Relaxed structures: P63mc BeO(10-10) on R-3m KHoS2(10-14)

6 cells of BeO(10-10) on 2 of KHoS2(10-14), with [1-210] along [1-210]; the film is strained by −0.8% and −1.4% in the plane and +0.4% along its normal. The learned potential PET-MAD placed the film on the substrate, for up to three pairs of terminations. DFT then relaxed up to 6 Å on each side of the interface, with the rest of the substrate held and the rest of the film rigid, and the same atoms of each slab alone.

The interface (84 Be, 14 Ho, 14 K, 84 O and 28 S atoms), relaxed in r2SCAN+rVV10:
224
Lattice="7.9991 0 0 0 8.6145 0 0 0 48" pbc="T T F"
K 0.006 6.004 6.612
K 4.005 6.004 6.612
S 2.002 8.479 6.608
S 6.002 8.479 6.608
Ho 0 1.606 6.996
Ho 4 1.606 6.996
S 2.002 3.525 6.962
S 6.001 3.525 6.962
S 0.001 1.724 9.643
S 4 1.724 9.643
Ho 1.999 3.644 9.713
Ho 5.999 3.644 9.713
K 2.002 7.886 9.715
K 6.001 7.886 9.715
S 0 5.494 9.891
S 3.999 5.494 9.891
S 2 3.63 12.492
S 5.999 3.63 12.492
K 0 1.187 12.676
K 4 1.187 12.676
Ho 0 5.494 12.676
Ho 4 5.494 12.676
S 2 7.358 12.86
S 5.999 7.358 12.86
S 0 5.487 15.416
S 4 5.487 15.416
K 2 3.044 15.6
K 5.999 3.044 15.6
Ho 2 7.351 15.6
Ho 5.999 7.351 15.6
S 0 0.601 15.783
S 4 0.601 15.783
S 2 7.344 18.34
S 5.999 7.344 18.34
Ho 0 0.593 18.524
Ho 4 0.593 18.524
K 0 4.901 18.524
K 4 4.901 18.524
S 2 2.458 18.707
S 5.999 2.458 18.707
S 3.999 0.587 21.231
S 7.998 0.574 21.252
K 1.973 6.737 21.425
K 6.024 6.737 21.425
Ho 1.975 2.435 21.457
Ho 6.022 2.435 21.457
S 3.998 4.284 21.614
S 7.998 4.273 21.725
K 3.998 8.604 24.192
K 7.997 0.013 24.322
S 2.002 2.396 24.252
S 5.994 2.396 24.252
Ho 3.997 4.354 24.299
S 1.97 6.184 24.482
S 6.025 6.184 24.482
Ho 7.997 4.324 24.57
O 1.277 4.022 26.643
O 3.995 4.015 26.572
O 6.714 4.022 26.643
Be 1.387 6.789 26.605
Be 6.604 6.789 26.605
Be 1.361 2.463 26.676
Be 6.63 2.463 26.675
O 1.331 8.337 26.661
O 3.995 8.319 26.706
O 6.659 8.337 26.661
Be 3.995 2.495 26.867
Be 3.995 6.827 26.907
Be 7.995 0.217 27.344
O 7.995 1.879 27.307
Be 2.625 4.566 27.342
Be 5.366 4.566 27.342
O 7.995 6.193 27.308
Be 2.643 0.231 27.353
Be 5.348 0.231 27.353
O 2.666 1.892 27.397
O 5.324 1.892 27.397
Be 7.995 4.572 27.428
O 2.669 6.178 27.431
O 5.322 6.178 27.43
Be 7.995 2.406 28.939
O 2.663 4.036 28.941
O 5.327 4.036 28.941
Be 7.995 6.732 28.92
Be 2.652 2.411 28.987
Be 5.339 2.411 28.987
O 7.995 4.038 28.972
Be 2.647 6.726 28.992
Be 5.344 6.726 28.991
O 2.659 8.348 28.978
O 5.331 8.348 28.978
O 7.995 8.35 28.963
Be 1.325 0.245 29.731
Be 3.995 0.246 29.734
Be 6.666 0.245 29.731
O 1.321 1.888 29.732
O 3.995 1.89 29.741
O 6.67 1.888 29.732
Be 1.331 4.56 29.737
Be 3.995 4.561 29.727
Be 6.66 4.56 29.737
O 1.318 6.19 29.736
O 6.673 6.19 29.736
O 3.995 6.191 29.75
Be 1.329 2.411 31.295
Be 3.995 2.411 31.295
Be 6.661 2.411 31.295
O 1.329 4.039 31.293
O 3.995 4.039 31.293
O 6.662 4.039 31.293
Be 1.329 6.718 31.295
Be 3.995 6.718 31.295
Be 6.661 6.718 31.295
O 1.329 8.346 31.293
O 3.995 8.346 31.293
O 6.662 8.346 31.293
Be 2.662 0.257 32.079
Be 5.328 0.257 32.079
Be 7.995 0.257 32.079
O 2.662 1.885 32.081
O 5.329 1.885 32.081
O 7.995 1.885 32.081
Be 2.662 4.564 32.079
Be 5.328 4.564 32.079
Be 7.995 4.564 32.079
O 2.662 6.192 32.081
O 5.329 6.192 32.081
O 7.995 6.192 32.081
Be 2.662 2.411 33.633
Be 5.328 2.411 33.633
Be 7.995 2.411 33.633
O 2.662 4.039 33.631
O 5.329 4.039 33.631
O 7.995 4.039 33.631
Be 2.662 6.718 33.633
Be 5.328 6.718 33.633
Be 7.995 6.718 33.633
O 2.662 8.346 33.631
O 5.329 8.346 33.631
O 7.995 8.346 33.631
Be 1.329 0.257 34.417
Be 3.995 0.257 34.417
Be 6.662 0.257 34.417
O 1.329 1.885 34.42
O 3.995 1.885 34.42
O 6.662 1.885 34.42
Be 1.329 4.564 34.417
Be 3.995 4.564 34.417
Be 6.662 4.564 34.417
O 1.329 6.192 34.42
O 3.995 6.192 34.42
O 6.662 6.192 34.42
Be 1.329 2.411 35.972
Be 3.995 2.411 35.972
Be 6.661 2.411 35.972
O 1.329 4.039 35.97
O 3.995 4.039 35.97
O 6.662 4.039 35.97
Be 1.329 6.718 35.972
Be 3.995 6.718 35.972
Be 6.661 6.718 35.972
O 1.329 8.346 35.97
O 3.995 8.346 35.97
O 6.662 8.346 35.97
Be 2.662 0.257 36.756
Be 5.328 0.257 36.756
Be 7.995 0.257 36.756
O 2.662 1.885 36.758
O 5.329 1.885 36.758
O 7.995 1.885 36.758
Be 2.662 4.564 36.756
Be 5.328 4.564 36.756
Be 7.995 4.564 36.756
O 2.662 6.192 36.758
O 5.329 6.192 36.758
O 7.995 6.192 36.758
Be 2.661 2.399 38.32
Be 5.328 2.399 38.32
Be 7.994 2.399 38.32
O 2.662 4.036 38.308
O 5.328 4.036 38.308
O 7.995 4.036 38.308
Be 2.661 6.707 38.32
Be 5.328 6.707 38.32
Be 7.994 6.707 38.32
O 2.662 8.343 38.308
O 5.328 8.343 38.308
O 7.995 8.343 38.308
Be 1.329 0.269 39.046
Be 3.995 0.269 39.046
Be 6.661 0.269 39.046
Be 1.329 4.577 39.046
Be 3.995 4.577 39.046
Be 6.661 4.577 39.046
O 1.328 1.883 39.083
O 3.994 1.883 39.083
O 6.66 1.883 39.083
O 1.328 6.19 39.083
O 3.994 6.19 39.083
O 6.66 6.19 39.083
Be 1.327 2.399 40.741
Be 3.994 2.399 40.741
Be 6.66 2.399 40.741
O 1.328 4.038 40.665
O 3.994 4.038 40.665
O 6.661 4.038 40.665
Be 1.327 6.707 40.741
Be 3.994 6.707 40.741
Be 6.66 6.707 40.741
O 1.328 8.345 40.665
O 3.994 8.345 40.665
O 6.661 8.345 40.665
Be 2.661 0.394 41.159
Be 5.327 0.394 41.159
Be 7.994 0.394 41.159
Be 2.661 4.702 41.159
Be 5.327 4.702 41.159
Be 7.994 4.702 41.159
O 2.66 1.869 41.396
O 5.327 1.869 41.396
O 7.993 1.869 41.396
O 2.66 6.177 41.396
O 5.327 6.177 41.396
O 7.993 6.177 41.396

The strained slab of P63mc BeO(10-10) alone (84 Be and 84 O atoms), relaxed in r2SCAN+rVV10:
168
Lattice="7.9991 0 0 0 8.6145 0 0 0 28" pbc="T T F"
O 1.328 4.02 6.618
O 3.994 4.019 6.618
O 6.66 4.02 6.617
O 1.328 8.327 6.617
O 3.994 8.327 6.618
O 6.661 8.327 6.618
Be 1.328 2.546 6.846
Be 3.994 2.546 6.846
Be 6.66 2.546 6.846
Be 1.328 6.854 6.846
Be 3.994 6.854 6.846
Be 6.661 6.854 6.846
Be 2.661 0.245 7.265
Be 5.327 0.245 7.265
Be 7.994 0.245 7.265
O 2.661 1.885 7.346
O 5.327 1.885 7.346
O 7.994 1.885 7.346
Be 2.661 4.552 7.265
Be 5.327 4.552 7.265
Be 7.994 4.552 7.265
O 2.661 6.192 7.346
O 5.327 6.192 7.346
O 7.994 6.192 7.346
O 2.661 4.035 8.935
O 5.328 4.035 8.935
O 7.994 4.035 8.935
O 2.661 8.343 8.935
O 5.328 8.343 8.934
O 7.994 8.342 8.935
Be 2.661 2.42 8.969
Be 5.328 2.42 8.969
Be 7.994 2.42 8.969
Be 2.661 6.727 8.969
Be 5.328 6.727 8.969
Be 7.994 6.727 8.969
Be 1.328 0.242 9.699
Be 3.995 0.242 9.699
Be 6.661 0.242 9.699
O 1.328 1.883 9.713
O 3.994 1.883 9.712
O 6.661 1.883 9.713
Be 1.328 4.549 9.699
Be 3.995 4.549 9.699
Be 6.661 4.549 9.699
O 1.328 6.19 9.712
O 3.995 6.19 9.712
O 6.661 6.19 9.713
Be 1.328 2.41 11.269
Be 3.995 2.41 11.269
Be 6.661 2.41 11.269
O 1.329 4.037 11.267
O 3.995 4.037 11.267
O 6.662 4.037 11.267
Be 1.328 6.717 11.269
Be 3.995 6.717 11.269
Be 6.661 6.717 11.269
O 1.329 8.345 11.267
O 3.995 8.345 11.267
O 6.662 8.345 11.267
Be 2.662 0.256 12.053
Be 5.328 0.256 12.053
Be 7.994 0.256 12.053
O 2.662 1.884 12.056
O 5.328 1.884 12.056
O 7.995 1.884 12.056
Be 2.662 4.563 12.053
Be 5.328 4.563 12.053
Be 7.994 4.563 12.053
O 2.662 6.191 12.056
O 5.328 6.191 12.056
O 7.995 6.191 12.056
Be 2.662 2.41 13.608
Be 5.328 2.41 13.608
Be 7.994 2.41 13.608
O 2.662 4.037 13.606
O 5.328 4.037 13.606
O 7.995 4.037 13.606
Be 2.662 6.717 13.608
Be 5.328 6.717 13.608
Be 7.994 6.717 13.608
O 2.662 8.345 13.606
O 5.328 8.345 13.606
O 7.995 8.345 13.606
Be 1.329 0.256 14.392
Be 3.995 0.256 14.392
Be 6.661 0.256 14.392
O 1.329 1.884 14.394
O 3.995 1.884 14.394
O 6.662 1.884 14.394
Be 1.329 4.563 14.392
Be 3.995 4.563 14.392
Be 6.661 4.563 14.392
O 1.329 6.191 14.394
O 3.995 6.191 14.394
O 6.662 6.191 14.394
Be 1.328 2.41 15.947
Be 3.995 2.41 15.947
Be 6.661 2.41 15.947
O 1.329 4.037 15.945
O 3.995 4.037 15.945
O 6.662 4.037 15.945
Be 1.328 6.717 15.947
Be 3.995 6.717 15.947
Be 6.661 6.717 15.947
O 1.329 8.345 15.945
O 3.995 8.345 15.945
O 6.662 8.345 15.945
Be 2.662 0.256 16.731
Be 5.328 0.256 16.731
Be 7.994 0.256 16.731
O 2.662 1.884 16.733
O 5.328 1.884 16.733
O 7.995 1.884 16.733
Be 2.662 4.563 16.731
Be 5.328 4.563 16.731
Be 7.994 4.563 16.731
O 2.662 6.191 16.733
O 5.328 6.191 16.733
O 7.995 6.191 16.733
Be 2.661 2.398 18.294
Be 5.327 2.398 18.294
Be 7.994 2.398 18.294
O 2.662 4.035 18.283
O 5.328 4.035 18.283
O 7.994 4.035 18.283
Be 2.661 6.705 18.294
Be 5.327 6.705 18.294
Be 7.994 6.705 18.294
O 2.662 8.342 18.283
O 5.328 8.342 18.283
O 7.994 8.342 18.283
Be 1.328 0.268 19.02
Be 3.995 0.268 19.02
Be 6.661 0.268 19.02
Be 1.328 4.575 19.02
Be 3.995 4.575 19.02
Be 6.661 4.575 19.02
O 1.327 1.882 19.058
O 3.994 1.882 19.058
O 6.66 1.882 19.058
O 1.327 6.189 19.058
O 3.994 6.189 19.058
O 6.66 6.189 19.058
O 1.328 4.037 20.64
O 3.994 4.037 20.64
O 6.66 4.037 20.64
O 1.328 8.344 20.64
O 3.994 8.344 20.64
O 6.66 8.344 20.64
Be 1.327 2.398 20.716
Be 3.993 2.398 20.716
Be 6.66 2.398 20.716
Be 1.327 6.705 20.716
Be 3.993 6.705 20.716
Be 6.66 6.705 20.716
Be 2.661 0.393 21.133
Be 5.327 0.393 21.133
Be 7.993 0.393 21.133
Be 2.661 4.7 21.133
Be 5.327 4.7 21.133
Be 7.993 4.7 21.133
O 2.66 1.868 21.371
O 5.326 1.868 21.371
O 7.993 1.868 21.371
O 2.66 6.175 21.371
O 5.326 6.175 21.371
O 7.993 6.175 21.371
